Relaxed structures from a DFT study of the hcp Ru(0001) / 3 atomic planes of N-terminated rock-salt TiN(111) / fcc Rh(111) junction

They can include metastable forms and reference structures, such as a clean host or a free molecule. Learned potentials proposed many of the starting structures, and made any amorphous part.

The stack (N14Rh45Ru45Ti7), relaxed in r2SCAN under constraints:
111
Lattice="8.0311 0 0 -4.0156 6.9551 0 0 0 37" pbc="T T F"
Ru 0 1.546 6.5
Ru 2.677 1.546 6.5
Ru 5.354 1.546 6.5
Ru -1.339 3.864 6.5
Ru 1.339 3.864 6.5
Ru 4.016 3.864 6.5
Ru -2.677 6.182 6.5
Ru 0 6.182 6.5
Ru 2.677 6.182 6.5
Ru 0 0 8.643
Ru 2.677 0 8.643
Ru 5.354 0 8.643
Ru -1.339 2.318 8.643
Ru 1.339 2.318 8.643
Ru 4.016 2.318 8.643
Ru -2.677 4.637 8.643
Ru 0 4.637 8.643
Ru 2.677 4.637 8.643
Ru 1.334 3.869 10.748
Ru 2.678 1.542 10.765
Ru 5.354 1.549 10.804
Ru 0.001 1.551 10.806
Ru -1.342 3.87 10.758
Ru 4.017 3.87 10.764
Ru -2.67 6.184 10.771
Ru -0.002 6.185 10.764
Ru 2.68 6.183 10.813
Ru 0.002 0.01 12.934
Ru 2.686 0.025 12.938
Ru 5.362 0.005 12.946
Ru 1.358 2.343 12.924
Ru 3.999 2.31 12.915
Ru 6.689 2.322 12.944
Ru 0.007 4.65 12.912
Ru 2.687 4.624 12.928
Ru 5.335 4.624 12.93
Ru -1.358 3.9 14.993
Ru 1.284 3.912 15.02
Ru 0.014 6.128 15.016
Ru -2.622 6.215 14.995
Ru 2.671 1.518 15.107
Ru 5.414 1.504 15.089
Ru -0.046 1.555 15.084
Ru 4.031 3.913 15.106
Ru 2.747 6.212 15.149
N 4.065 2.236 16.324
N 1.194 2.494 16.418
N 6.747 0.786 16.561
N 3.256 4.921 16.686
N -2.402 6.697 16.94
N -1.621 3.783 16.955
N 0.32 5.725 16.975
Ti 5.09 4.979 17.674
Ti 0.578 1.135 17.827
Ti 2.781 3.164 17.776
Ti 1.984 6.086 17.829
Ti 5.699 2.177 17.998
Ti 3.237 0.014 18.148
Ti -0.169 4.172 18.293
N 5.048 0.54 18.789
N 2.203 1.553 18.775
N 4.407 3.447 18.775
N -0.65 2.352 19.002
N 1.719 4.446 18.952
N -1.385 5.414 19.146
N 3.885 6.505 19.332
Rh -0.152 1.089 20.6
Rh -2.791 5.737 20.615
Rh 2.557 5.66 20.571
Rh 5.177 1.033 20.728
Rh 2.543 1.153 20.716
Rh 3.958 3.364 20.726
Rh -1.456 3.338 20.761
Rh 1.246 3.427 20.763
Rh -0.152 5.715 20.8
Rh 3.881 1.839 22.932
Rh 6.549 1.826 22.93
Rh 1.19 1.856 22.918
Rh 2.565 4.162 22.931
Rh 5.24 4.169 22.913
Rh -1.484 6.5 22.943
Rh 1.209 6.463 22.923
Rh 3.877 6.478 22.871
Rh -0.129 4.158 22.966
Rh 1.208 0.285 25.118
Rh 3.889 0.292 25.128
Rh 6.57 0.304 25.129
Rh -0.128 2.61 25.136
Rh 2.541 2.61 25.13
Rh 5.224 2.616 25.128
Rh -1.474 4.927 25.131
Rh 1.209 4.934 25.132
Rh 3.875 4.928 25.121
Rh -0.13 1.066 27.303
Rh 2.547 1.066 27.303
Rh 5.224 1.066 27.303
Rh -1.469 3.385 27.303
Rh 1.208 3.385 27.303
Rh 3.885 3.385 27.303
Rh -2.807 5.703 27.303
Rh -0.13 5.703 27.303
Rh 2.547 5.703 27.303
Rh 1.208 1.839 29.502
Rh 3.885 1.839 29.502
Rh 6.562 1.839 29.502
Rh -0.13 4.158 29.502
Rh 2.547 4.158 29.502
Rh 5.224 4.158 29.502
Rh -1.469 6.476 29.502
Rh 1.208 6.476 29.502
Rh 3.885 6.476 29.502

The stack (N14Rh45Ru45Ti7), relaxed in r2SCAN under constraints:
111
Lattice="8.0311 0 0 -4.0156 6.9551 0 0 0 37" pbc="T T F"
Ru 0 1.546 6.5
Ru 2.677 1.546 6.5
Ru 5.354 1.546 6.5
Ru -1.339 3.864 6.5
Ru 1.339 3.864 6.5
Ru 4.016 3.864 6.5
Ru -2.677 6.182 6.5
Ru 0 6.182 6.5
Ru 2.677 6.182 6.5
Ru 0 0 8.643
Ru 2.677 0 8.643
Ru 5.354 0 8.643
Ru -1.339 2.318 8.643
Ru 1.339 2.318 8.643
Ru 4.016 2.318 8.643
Ru -2.677 4.637 8.643
Ru 0 4.637 8.643
Ru 2.677 4.637 8.643
Ru 1.334 3.87 10.749
Ru 2.678 1.544 10.764
Ru 0 1.553 10.806
Ru 5.354 1.551 10.804
Ru -1.343 3.871 10.757
Ru 4.017 3.871 10.764
Ru -2.671 6.185 10.77
Ru -0.002 6.186 10.765
Ru 2.68 6.184 10.813
Ru 0.001 0.013 12.934
Ru 2.685 0.03 12.935
Ru 5.361 0.006 12.946
Ru -1.341 2.325 12.945
Ru 1.358 2.347 12.926
Ru 3.999 2.313 12.916
Ru 2.686 4.625 12.93
Ru 5.334 4.626 12.929
Ru 0.006 4.652 12.914
Ru -1.359 3.903 14.996
Ru 1.283 3.919 15.029
Ru 0.013 6.134 15.016
Ru -2.624 6.217 14.992
Ru 2.674 1.522 15.109
Ru 5.415 1.507 15.09
Ru -0.045 1.557 15.086
Ru 4.033 3.918 15.108
Ru 2.748 6.217 15.149
N 4.068 2.238 16.33
N 1.203 2.486 16.409
N 6.747 0.787 16.562
N 3.257 4.921 16.687
N -2.415 6.706 16.928
N -1.624 3.8 16.96
N 0.335 5.72 16.969
Ti 5.089 4.994 17.688
Ti 0.564 1.129 17.843
Ti 2.782 3.164 17.781
Ti 1.997 6.084 17.837
Ti 5.693 2.182 17.988
Ti 3.244 0.033 18.107
Ti -0.174 4.186 18.3
N 5.048 0.544 18.788
N 2.2 1.554 18.777
N 4.41 3.448 18.783
N -0.662 2.356 18.994
N 1.725 4.443 18.951
N -1.383 5.462 19.126
N 3.883 6.504 19.33
Rh -0.131 1.112 20.591
Rh -2.788 5.707 20.606
Rh 2.525 5.674 20.57
Rh 5.18 1.038 20.723
Rh 2.542 1.146 20.714
Rh 3.954 3.357 20.732
Rh -1.437 3.339 20.778
Rh 1.248 3.442 20.776
Rh -0.169 5.708 20.8
Rh 1.209 0.299 22.905
Rh 3.885 0.303 22.94
Rh 6.576 0.282 22.895
Rh -0.096 2.603 22.922
Rh 2.569 2.624 22.945
Rh 5.234 2.601 22.94
Rh -1.481 4.92 22.935
Rh 3.901 4.939 22.908
Rh 1.226 4.954 22.926
Rh 1.202 1.842 25.117
Rh 3.894 1.844 25.131
Rh 6.569 1.841 25.129
Rh 2.558 4.161 25.139
Rh 5.239 4.173 25.122
Rh -1.46 6.482 25.133
Rh 1.223 6.468 25.117
Rh 3.893 6.481 25.111
Rh -0.121 4.161 25.155
Rh -0.122 1.072 27.303
Rh 2.555 1.072 27.303
Rh 5.232 1.072 27.303
Rh -1.46 3.39 27.303
Rh 1.217 3.39 27.303
Rh 3.894 3.39 27.303
Rh -2.799 5.709 27.303
Rh -0.122 5.709 27.303
Rh 2.555 5.709 27.303
Rh 1.217 0.299 29.502
Rh 3.894 0.299 29.502
Rh 6.571 0.299 29.502
Rh -0.122 2.617 29.502
Rh 2.555 2.617 29.502
Rh 5.232 2.617 29.502
Rh -1.46 4.936 29.502
Rh 1.217 4.936 29.502
Rh 3.894 4.936 29.502

The stack (N14Rh45Ru45Ti7), relaxed in r2SCAN under constraints:
111
Lattice="8.0311 0 0 -4.0156 6.9551 0 0 0 37" pbc="T T F"
Ru 0 1.546 6.5
Ru 2.677 1.546 6.5
Ru 5.354 1.546 6.5
Ru -1.339 3.864 6.5
Ru 1.339 3.864 6.5
Ru 4.016 3.864 6.5
Ru -2.677 6.182 6.5
Ru 0 6.182 6.5
Ru 2.677 6.182 6.5
Ru 0 0 8.643
Ru 2.677 0 8.643
Ru 5.354 0 8.643
Ru -1.339 2.318 8.643
Ru 1.339 2.318 8.643
Ru 4.016 2.318 8.643
Ru -2.677 4.637 8.643
Ru 0 4.637 8.643
Ru 2.677 4.637 8.643
Ru 1.337 3.869 10.744
Ru -2.676 6.185 10.735
Ru -0.002 1.542 10.767
Ru 2.674 1.546 10.766
Ru 5.355 1.551 10.826
Ru -1.34 3.871 10.769
Ru 4.023 3.868 10.77
Ru -0.003 6.193 10.769
Ru 2.68 6.186 10.763
Ru 2.689 0.018 12.92
Ru 8.01 0.001 12.915
Ru 1.319 2.349 12.9
Ru 0.031 4.638 12.899
Ru 2.658 4.609 12.893
Ru 5.362 4.618 12.925
Ru 1.344 6.952 12.942
Ru -1.335 2.325 12.952
Ru 4.014 2.318 12.956
Ru -2.671 6.185 14.943
Ru -0.058 1.493 15.082
Ru 2.646 1.518 15.081
Ru 4.101 3.838 15.099
Ru -1.363 3.894 15.107
Ru 1.336 3.872 15.121
Ru 2.716 6.186 15.076
Ru -0.008 6.283 15.081
Ru 5.357 1.571 15.329
N 1.232 2.235 16.383
N 2.804 4.63 16.357
N -0.035 4.781 16.355
N 6.762 0.548 16.589
N 3.822 0.832 16.558
N 5.459 3.252 16.597
N -2.615 6.168 16.895
Ti 2.008 0.848 17.851
Ti 1.402 3.896 17.873
Ti 3.733 5.931 17.859
Ti -0.873 1.818 18.04
Ti -1.543 4.904 17.97
Ti 0.796 6.909 18.054
Ti 4.36 2.906 18.234
N 2.544 2.62 18.731
N -0.282 3.527 18.704
N 1.935 5.531 18.733
N 0.317 0.613 18.916
N -0.896 6.489 18.889
N 5.475 1.499 19.026
N 4.788 4.613 19.019
Rh 1.3 1.025 20.708
Rh 6.685 1.103 20.74
Rh 2.658 3.276 20.691
Rh 0.001 3.406 20.715
Rh 4.061 5.648 20.739
Rh 1.44 5.663 20.698
Rh -1.251 5.755 20.74
Rh 4.089 1.067 20.774
Rh 5.363 3.441 20.782
Rh 0.029 1.838 22.925
Rh 2.692 1.8 22.911
Rh 5.394 1.849 22.931
Rh 1.375 4.141 22.908
Rh 4.023 4.143 22.943
Rh -1.291 4.17 22.946
Rh -2.64 6.46 22.946
Rh 0.059 6.462 22.94
Rh 2.733 6.465 22.918
Rh 0.031 0.285 25.132
Rh 2.711 0.294 25.132
Rh 5.386 0.285 25.143
Rh -1.305 2.596 25.134
Rh 1.375 2.603 25.129
Rh 4.055 2.602 25.134
Rh -2.638 4.923 25.136
Rh 0.039 4.926 25.133
Rh 2.718 4.919 25.126
Rh 1.373 1.058 27.309
Rh 4.05 1.058 27.309
Rh 6.727 1.058 27.309
Rh 0.034 3.376 27.309
Rh 2.711 3.376 27.309
Rh 5.388 3.376 27.309
Rh -1.304 5.695 27.309
Rh 1.373 5.695 27.309
Rh 4.05 5.695 27.309
Rh 0.034 1.831 29.509
Rh 2.711 1.831 29.509
Rh 5.388 1.831 29.509
Rh -1.304 4.149 29.509
Rh 1.373 4.149 29.509
Rh 4.05 4.149 29.509
Rh -2.643 6.467 29.509
Rh 0.034 6.467 29.509
Rh 2.711 6.467 29.509

The stack (N14Rh45Ru45Ti7), relaxed in r2SCAN under constraints:
111
Lattice="8.0311 0 0 -4.0156 6.9551 0 0 0 37" pbc="T T F"
Ru 0 1.546 6.5
Ru 2.677 1.546 6.5
Ru 5.354 1.546 6.5
Ru -1.339 3.864 6.5
Ru 1.339 3.864 6.5
Ru 4.016 3.864 6.5
Ru -2.677 6.182 6.5
Ru 0 6.182 6.5
Ru 2.677 6.182 6.5
Ru 0 0 8.643
Ru 2.677 0 8.643
Ru 5.354 0 8.643
Ru -1.339 2.318 8.643
Ru 1.339 2.318 8.643
Ru 4.016 2.318 8.643
Ru -2.677 4.637 8.643
Ru 0 4.637 8.643
Ru 2.677 4.637 8.643
Ru 1.339 3.864 10.745
Ru 2.676 1.544 10.762
Ru 0.002 1.551 10.762
Ru 5.355 1.552 10.804
Ru -1.341 3.867 10.813
Ru 4.016 3.868 10.809
Ru -2.678 6.192 10.775
Ru -0.005 6.188 10.769
Ru 2.683 6.193 10.765
Ru 8.014 0.001 12.932
Ru 1.327 2.326 12.91
Ru 2.658 4.649 12.903
Ru 0.001 4.654 12.914
Ru -1.319 6.943 12.932
Ru 1.355 6.954 12.908
Ru -1.343 2.325 12.962
Ru 4.018 2.319 12.956
Ru 5.348 4.633 12.954
Ru 2.675 1.5 15.002
Ru 0.045 1.59 15.015
Ru 1.355 3.83 14.978
Ru -2.742 6.222 15.019
Ru 5.365 1.627 15.101
Ru 4.025 3.812 15.126
Ru -0.032 6.164 15.078
Ru 2.722 6.177 15.08
Ru -1.409 3.885 15.162
N 5.438 0.06 16.292
N 2.595 4.311 16.527
N 5.309 3.113 16.579
N -0.442 4.925 16.634
N 2.989 1.208 16.953
N 0.146 2.026 16.959
N -3.26 6.234 16.984
Ti 1.923 2.683 17.581
Ti -1.433 6.335 17.615
Ti 1.322 5.493 17.821
Ti -0.894 3.406 18.021
Ti 4.229 4.622 18.016
Ti 4.593 1.515 18.095
Ti -0.191 0.571 18.263
N 0.85 3.846 18.807
N 2.932 5.857 18.809
N 0.157 6.69 18.802
N 6.385 1.79 18.89
N 3.553 2.929 18.983
N -2.051 4.835 18.997
N 1.344 0.953 19.434
Rh 2.783 1.731 20.531
Rh -2.573 6.255 20.523
Rh 5.514 1.665 20.739
Rh 4.072 3.937 20.742
Rh -1.293 3.999 20.736
Rh 1.315 4.008 20.748
Rh 0.082 1.647 20.812
Rh 2.752 6.219 20.755
Rh 0.131 6.35 20.754
Rh 1.441 0.881 22.901
Rh 4.075 0.918 22.916
Rh -1.263 5.544 22.95
Rh 4.113 5.529 22.92
Rh 6.771 0.879 22.987
Rh 0.059 3.218 22.956
Rh 2.737 3.211 22.95
Rh 5.433 3.211 22.976
Rh 1.417 5.529 22.971
Rh 2.75 1.667 25.147
Rh -2.603 6.305 25.149
Rh 0.078 1.667 25.164
Rh 5.427 1.665 25.162
Rh -1.262 3.988 25.166
Rh 1.417 3.983 25.164
Rh 4.09 3.988 25.16
Rh 0.069 6.31 25.162
Rh 2.757 6.301 25.165
Rh 0.075 0.12 27.324
Rh 2.752 0.12 27.324
Rh 5.429 0.12 27.324
Rh -1.264 2.439 27.324
Rh 1.413 2.439 27.324
Rh 4.09 2.439 27.324
Rh -2.602 4.757 27.324
Rh 0.075 4.757 27.324
Rh 2.752 4.757 27.324
Rh 1.413 0.893 29.523
Rh 4.09 0.893 29.523
Rh 6.767 0.893 29.523
Rh 0.075 3.211 29.523
Rh 2.752 3.211 29.523
Rh 5.429 3.211 29.523
Rh -1.264 5.53 29.523
Rh 1.413 5.53 29.523
Rh 4.09 5.53 29.523

The stack (N14Rh45Ru45Ti7), relaxed in r2SCAN under constraints:
111
Lattice="8.0311 0 0 -4.0156 6.9551 0 0 0 37" pbc="T T F"
Ru 0 1.546 6.5
Ru 2.677 1.546 6.5
Ru 5.354 1.546 6.5
Ru -1.339 3.864 6.5
Ru 1.339 3.864 6.5
Ru 4.016 3.864 6.5
Ru -2.677 6.182 6.5
Ru 0 6.182 6.5
Ru 2.677 6.182 6.5
Ru 0 0 8.643
Ru 2.677 0 8.643
Ru 5.354 0 8.643
Ru -1.339 2.318 8.643
Ru 1.339 2.318 8.643
Ru 4.016 2.318 8.643
Ru -2.677 4.637 8.643
Ru 0 4.637 8.643
Ru 2.677 4.637 8.643
Ru 2.676 1.55 10.74
Ru -1.338 3.867 10.74
Ru -0.002 1.554 10.772
Ru 5.362 1.552 10.768
Ru 1.332 3.875 10.765
Ru 4.022 3.867 10.765
Ru -2.68 6.177 10.768
Ru -0.006 6.181 10.766
Ru 2.679 6.185 10.825
Ru 0.014 -0.001 12.948
Ru 2.652 0.038 12.896
Ru -1.331 2.307 12.924
Ru 1.376 2.327 12.905
Ru 3.993 2.286 12.888
Ru 2.678 4.629 12.94
Ru 5.341 4.641 12.935
Ru 0.003 4.657 12.924
Ru 1.331 6.954 12.935
Ru -1.335 3.867 14.981
Ru 5.449 1.529 15.072
Ru -0.014 1.571 15.075
Ru 2.679 1.557 15.141
Ru 4.041 3.871 15.067
Ru 1.298 3.982 15.08
Ru -2.729 6.107 15.143
Ru -0.035 6.183 15.08
Ru 2.691 6.159 15.262
N 4.188 2.298 16.34
N 1.29 2.509 16.336
N -1.449 6.872 16.444
N 6.798 0.824 16.516
N 4.074 5.159 16.606
N 1.153 5.566 16.574
N -1.308 3.894 16.956
Ti 1.246 1.159 17.814
Ti 4.007 0.079 17.88
Ti 6.3 2.204 17.88
Ti 3.424 3.223 17.949
Ti 0.426 4.121 17.959
Ti 2.82 6.181 18.031
Ti -2.343 5.084 18.144
N 2.884 1.537 18.711
N -0.013 2.351 18.736
N 2.186 4.489 18.755
N -3.46 6.584 18.773
N 5.633 0.522 19.017
N 5.019 3.415 18.98
N -0.558 5.55 18.964
Rh 5.526 2.119 20.597
Rh -2.655 6.739 20.639
Rh 2.802 2.019 20.664
Rh 0.147 2.126 20.709
Rh 1.551 4.381 20.671
Rh 4.184 4.368 20.688
Rh -1.153 4.458 20.652
Rh 0.117 6.712 20.685
Rh 2.777 6.727 20.718
Rh 1.477 1.302 22.892
Rh 4.17 1.299 22.884
Rh 6.826 1.322 22.912
Rh 0.147 3.64 22.901
Rh 2.825 3.616 22.895
Rh 5.512 3.617 22.854
Rh 1.477 5.941 22.923
Rh 4.14 5.936 22.865
Rh -1.204 5.958 22.88
Rh 0.139 2.079 25.114
Rh 2.818 2.078 25.105
Rh 5.494 2.086 25.105
Rh -1.202 4.397 25.1
Rh 1.48 4.399 25.111
Rh 4.155 4.401 25.103
Rh -2.537 6.716 25.099
Rh 0.138 6.717 25.11
Rh 2.819 6.719 25.115
Rh 0.14 0.536 27.271
Rh 2.817 0.536 27.271
Rh 5.494 0.536 27.271
Rh -1.198 2.855 27.271
Rh 1.479 2.855 27.271
Rh 4.156 2.855 27.271
Rh -2.537 5.173 27.271
Rh 0.14 5.173 27.271
Rh 2.817 5.173 27.271
Rh 1.479 1.309 29.47
Rh 4.156 1.309 29.47
Rh 6.833 1.309 29.47
Rh 0.14 3.627 29.47
Rh 2.817 3.627 29.47
Rh 5.494 3.627 29.47
Rh -1.198 5.946 29.47
Rh 1.479 5.946 29.47
Rh 4.156 5.946 29.47

The stack (N14Rh44Ru45Ti7), relaxed in r2SCAN under constraints:
110
Lattice="8.0311 0 0 -4.0156 6.9551 0 0 0 37" pbc="T T F"
Ru 0 1.546 6.5
Ru 2.677 1.546 6.5
Ru 5.354 1.546 6.5
Ru -1.339 3.864 6.5
Ru 1.339 3.864 6.5
Ru 4.016 3.864 6.5
Ru -2.677 6.182 6.5
Ru 0 6.182 6.5
Ru 2.677 6.182 6.5
Ru 0 0 8.643
Ru 2.677 0 8.643
Ru 5.354 0 8.643
Ru -1.339 2.318 8.643
Ru 1.339 2.318 8.643
Ru 4.016 2.318 8.643
Ru -2.677 4.637 8.643
Ru 0 4.637 8.643
Ru 2.677 4.637 8.643
Ru 1.339 3.868 10.745
Ru -2.678 6.186 10.736
Ru -0.003 1.542 10.768
Ru 2.675 1.545 10.763
Ru 5.355 1.549 10.827
Ru -1.339 3.871 10.765
Ru 4.022 3.869 10.768
Ru -0.003 6.192 10.769
Ru 2.681 6.187 10.767
Ru 2.691 0.019 12.92
Ru 8.009 0.007 12.926
Ru 1.324 2.346 12.897
Ru 4.009 2.319 12.948
Ru 0.033 4.637 12.897
Ru 2.659 4.614 12.898
Ru 5.362 4.617 12.918
Ru -1.335 2.325 12.95
Ru 1.342 6.954 12.951
Ru -2.674 6.181 14.938
Ru -0.068 1.491 15.098
Ru 2.669 1.509 15.086
Ru 4.099 3.832 15.086
Ru -1.358 3.897 15.088
Ru 1.338 3.862 15.11
Ru 2.713 6.198 15.095
Ru -0.011 6.269 15.089
Ru 5.359 1.546 15.34
N 1.271 2.214 16.348
N 2.795 4.614 16.345
N -0.032 4.761 16.37
N 6.761 0.604 16.609
N 3.823 0.808 16.588
N 5.473 3.243 16.571
N -2.657 6.177 16.882
Ti 1.936 0.772 17.923
Ti 1.338 3.839 17.856
Ti -1.604 4.828 17.875
Ti 3.673 5.878 17.869
Ti 4.279 2.841 18.12
Ti 0.716 6.854 18.11
Ti -0.979 1.732 18.239
N 2.49 2.558 18.7
N -0.337 3.458 18.717
N 1.887 5.469 18.73
N 0.263 0.508 18.949
N 4.711 4.546 18.881
N -0.955 6.397 18.934
N 5.313 1.485 19.112
Rh 1.163 0.639 20.737
Rh 2.675 2.87 20.682
Rh 5.469 2.876 20.744
Rh 0.002 3.069 20.69
Rh 4.115 5.184 20.716
Rh 1.494 5.3 20.716
Rh -1.274 5.409 20.703
Rh 4.201 0.636 20.755
Rh 0.011 1.441 22.88
Rh 2.705 1.395 22.869
Rh 5.434 1.408 22.892
Rh 1.402 3.734 22.868
Rh 4.052 3.707 22.885
Rh -1.301 3.773 22.879
Rh -2.649 6.069 22.903
Rh 0.082 6.059 22.892
Rh 2.751 6.08 22.859
Rh 1.383 2.19 25.088
Rh 4.067 2.194 25.099
Rh 6.741 2.194 25.099
Rh 0.056 4.511 25.09
Rh 2.733 4.513 25.082
Rh 5.406 4.506 25.09
Rh -1.292 6.834 25.084
Rh 1.384 6.832 25.096
Rh 4.059 6.83 25.091
Rh 1.39 0.647 27.266
Rh 4.067 0.647 27.266
Rh 6.744 0.647 27.266
Rh 0.051 2.966 27.266
Rh 2.729 2.966 27.266
Rh 5.406 2.966 27.266
Rh -1.287 5.284 27.266
Rh 1.39 5.284 27.266
Rh 4.067 5.284 27.266
Rh 0.051 1.42 29.465
Rh 2.728 1.42 29.465
Rh 5.406 1.42 29.465
Rh -1.287 3.739 29.465
Rh 1.39 3.739 29.465
Rh 4.067 3.739 29.465
Rh -2.626 6.057 29.465
Rh 0.051 6.057 29.465
Rh 2.728 6.057 29.465

One of the parted halves (Ru45), relaxed in r2SCAN with the first 18 atoms held:
45
Lattice="8.0311 0 0 -4.0156 6.9551 0 0 0 37" pbc="T T F"
Ru 0 1.546 6.5
Ru 2.677 1.546 6.5
Ru 5.354 1.546 6.5
Ru -1.339 3.864 6.5
Ru 1.339 3.864 6.5
Ru 4.016 3.864 6.5
Ru -2.677 6.182 6.5
Ru 0 6.182 6.5
Ru 2.677 6.182 6.5
Ru 0 0 8.643
Ru 2.677 0 8.643
Ru 5.354 0 8.643
Ru -1.339 2.318 8.643
Ru 1.339 2.318 8.643
Ru 4.016 2.318 8.643
Ru -2.677 4.637 8.643
Ru 0 4.637 8.643
Ru 2.677 4.637 8.643
Ru 0 1.551 10.784
Ru 2.677 1.551 10.784
Ru 5.354 1.551 10.784
Ru -1.339 3.869 10.784
Ru 1.338 3.869 10.784
Ru 4.015 3.869 10.784
Ru -2.677 6.188 10.784
Ru 0 6.188 10.784
Ru 2.677 6.188 10.784
Ru 0 0.001 12.942
Ru 2.677 0.001 12.942
Ru 5.354 0.001 12.942
Ru -1.339 2.319 12.942
Ru 1.338 2.319 12.942
Ru 4.015 2.319 12.943
Ru -2.677 4.637 12.942
Ru 0 4.637 12.942
Ru 2.677 4.637 12.942
Ru 0 1.548 15.008
Ru 2.677 1.548 15.009
Ru 5.353 1.548 15.009
Ru -1.338 3.866 15.009
Ru 1.338 3.866 15.009
Ru 4.015 3.866 15.009
Ru -2.678 6.184 15.008
Ru 0 6.185 15.009
Ru 2.677 6.184 15.009

One of the parted halves (N14Rh45Ti7), relaxed in r2SCAN with the first 18 atoms held:
66
Lattice="8.0311 0 0 -4.0156 6.9551 0 0 0 37" pbc="T T F"
Rh 1.373 1.058 27.309
Rh 4.05 1.058 27.309
Rh 6.727 1.058 27.309
Rh 0.034 3.376 27.309
Rh 2.711 3.376 27.309
Rh 5.388 3.376 27.309
Rh -1.304 5.695 27.309
Rh 1.373 5.695 27.309
Rh 4.05 5.695 27.309
Rh 0.034 1.831 29.509
Rh 2.711 1.831 29.509
Rh 5.388 1.831 29.509
Rh -1.304 4.149 29.509
Rh 1.373 4.149 29.509
Rh 4.05 4.149 29.509
Rh -2.643 6.467 29.509
Rh 0.034 6.467 29.509
Rh 2.711 6.467 29.509
N 4.048 1.06 16.779
N 1.161 2.064 16.824
N -1.668 3.061 16.822
N 0.61 5.011 16.823
N 6.869 0.044 17.13
N 3.519 4.011 17.131
N -2.257 6.081 17.132
Ti 2.342 0.834 17.532
Ti 4.706 2.652 17.528
Ti 1.082 6.652 17.53
Ti -0.486 1.794 17.679
Ti 1.667 3.723 17.682
Ti -1.081 4.622 17.679
Ti 4.048 5.699 17.752
N 0.032 3.379 18.846
N 2.624 1.869 19.338
N 5.464 1.892 19.338
N 0.047 6.375 19.337
N 0.127 0.454 19.379
N -2.54 4.759 19.38
N 2.52 4.919 19.381
Rh 4.052 5.697 20.445
Rh 4.051 1.06 20.501
Rh 6.759 1.106 20.624
Rh 2.657 3.381 20.625
Rh -1.278 5.647 20.624
Rh 1.409 1.059 20.708
Rh 5.373 3.347 20.709
Rh 1.355 5.728 20.709
Rh 0.035 3.379 20.787
Rh 0.044 1.83 22.941
Rh 2.736 1.831 22.939
Rh 5.381 1.811 22.94
Rh -1.308 4.145 22.943
Rh 4.042 4.147 22.927
Rh 1.373 4.157 22.943
Rh -2.634 6.461 22.925
Rh 0.024 6.486 22.942
Rh 2.715 6.478 22.926
Rh 0.04 0.28 25.128
Rh -1.308 2.597 25.128
Rh 1.382 2.602 25.129
Rh -2.646 4.92 25.128
Rh 0.033 4.928 25.129
Rh 2.715 4.927 25.128
Rh 2.704 0.285 25.156
Rh 5.393 0.276 25.156
Rh 4.056 2.61 25.157

One of the parted halves (N14Ru45Ti7), relaxed in r2SCAN with the first 18 atoms held:
66
Lattice="8.0311 0 0 -4.0156 6.9551 0 0 0 37" pbc="T T F"
Ru 0 1.546 6.5
Ru 2.677 1.546 6.5
Ru 5.354 1.546 6.5
Ru -1.339 3.864 6.5
Ru 1.339 3.864 6.5
Ru 4.016 3.864 6.5
Ru -2.677 6.182 6.5
Ru 0 6.182 6.5
Ru 2.677 6.182 6.5
Ru 0 0 8.643
Ru 2.677 0 8.643
Ru 5.354 0 8.643
Ru -1.339 2.318 8.643
Ru 1.339 2.318 8.643
Ru 4.016 2.318 8.643
Ru -2.677 4.637 8.643
Ru 0 4.637 8.643
Ru 2.677 4.637 8.643
Ru -2.676 6.187 10.738
Ru -0.001 1.543 10.766
Ru 2.677 1.543 10.765
Ru 5.355 1.55 10.831
Ru -1.342 3.873 10.765
Ru 1.34 3.87 10.757
Ru 4.023 3.87 10.766
Ru -0.002 6.192 10.767
Ru 2.684 6.19 10.766
Ru 2.687 0.011 12.939
Ru 8.024 0.008 12.939
Ru -1.331 2.34 12.935
Ru 4.001 2.319 12.935
Ru 1.337 2.353 12.886
Ru -2.672 4.632 12.936
Ru 0.031 4.63 12.885
Ru 2.655 4.623 12.885
Ru 1.354 6.947 12.936
Ru -2.673 6.188 15.012
Ru -0.069 1.51 15.073
Ru 2.701 1.5 15.102
Ru 4.094 3.829 15.074
Ru -1.393 3.88 15.104
Ru 1.342 3.873 15.128
Ru 2.717 6.237 15.105
Ru 0.002 6.277 15.073
Ru 5.359 1.554 15.328
N 1.283 2.208 16.317
N 2.816 4.654 16.318
N -0.07 4.76 16.318
N 3.911 0.737 16.548
N 6.792 0.71 16.551
N 5.372 3.216 16.552
N -2.669 6.196 16.932
Ti 1.346 3.879 17.924
Ti 1.901 0.824 18.096
Ti -1.575 4.927 18.099
Ti 3.714 5.886 18.097
Ti -0.971 1.79 18.305
Ti 4.314 2.918 18.312
Ti 0.696 6.929 18.307
N 2.522 2.587 18.622
N -0.359 3.506 18.624
N 1.876 5.542 18.623
N 0.246 0.558 18.964
N 4.774 4.587 18.967
N -0.978 6.493 18.965
N 5.363 1.559 19.081

One of the parted halves (Rh45), relaxed in r2SCAN with the first 18 atoms held:
45
Lattice="8.0311 0 0 -4.0156 6.9551 0 0 0 37" pbc="T T F"
Rh 1.373 1.058 27.309
Rh 4.05 1.058 27.309
Rh 6.727 1.058 27.309
Rh 0.034 3.376 27.309
Rh 2.711 3.376 27.309
Rh 5.388 3.376 27.309
Rh -1.304 5.695 27.309
Rh 1.373 5.695 27.309
Rh 4.05 5.695 27.309
Rh 0.034 1.831 29.509
Rh 2.711 1.831 29.509
Rh 5.388 1.831 29.509
Rh -1.304 4.149 29.509
Rh 1.373 4.149 29.509
Rh 4.05 4.149 29.509
Rh -2.643 6.467 29.509
Rh 0.034 6.467 29.509
Rh 2.711 6.467 29.509
Rh 1.372 1.061 20.768
Rh 4.051 1.062 20.767
Rh 6.726 1.063 20.767
Rh 0.036 3.38 20.767
Rh 2.711 3.382 20.767
Rh 5.388 3.378 20.767
Rh -1.305 5.701 20.768
Rh 1.373 5.698 20.768
Rh 4.051 5.698 20.767
Rh 0.035 1.832 22.924
Rh 2.712 1.832 22.925
Rh 5.388 1.833 22.924
Rh -1.304 4.151 22.925
Rh 1.373 4.151 22.924
Rh 4.05 4.151 22.924
Rh -2.643 6.469 22.924
Rh 0.035 6.47 22.924
Rh 2.712 6.469 22.924
Rh 0.034 0.286 25.12
Rh 2.712 0.286 25.12
Rh 5.388 0.286 25.119
Rh -1.305 2.604 25.12
Rh 1.373 2.604 25.119
Rh 4.05 2.604 25.119
Rh -2.643 4.923 25.119
Rh 0.034 4.923 25.12
Rh 2.711 4.922 25.119
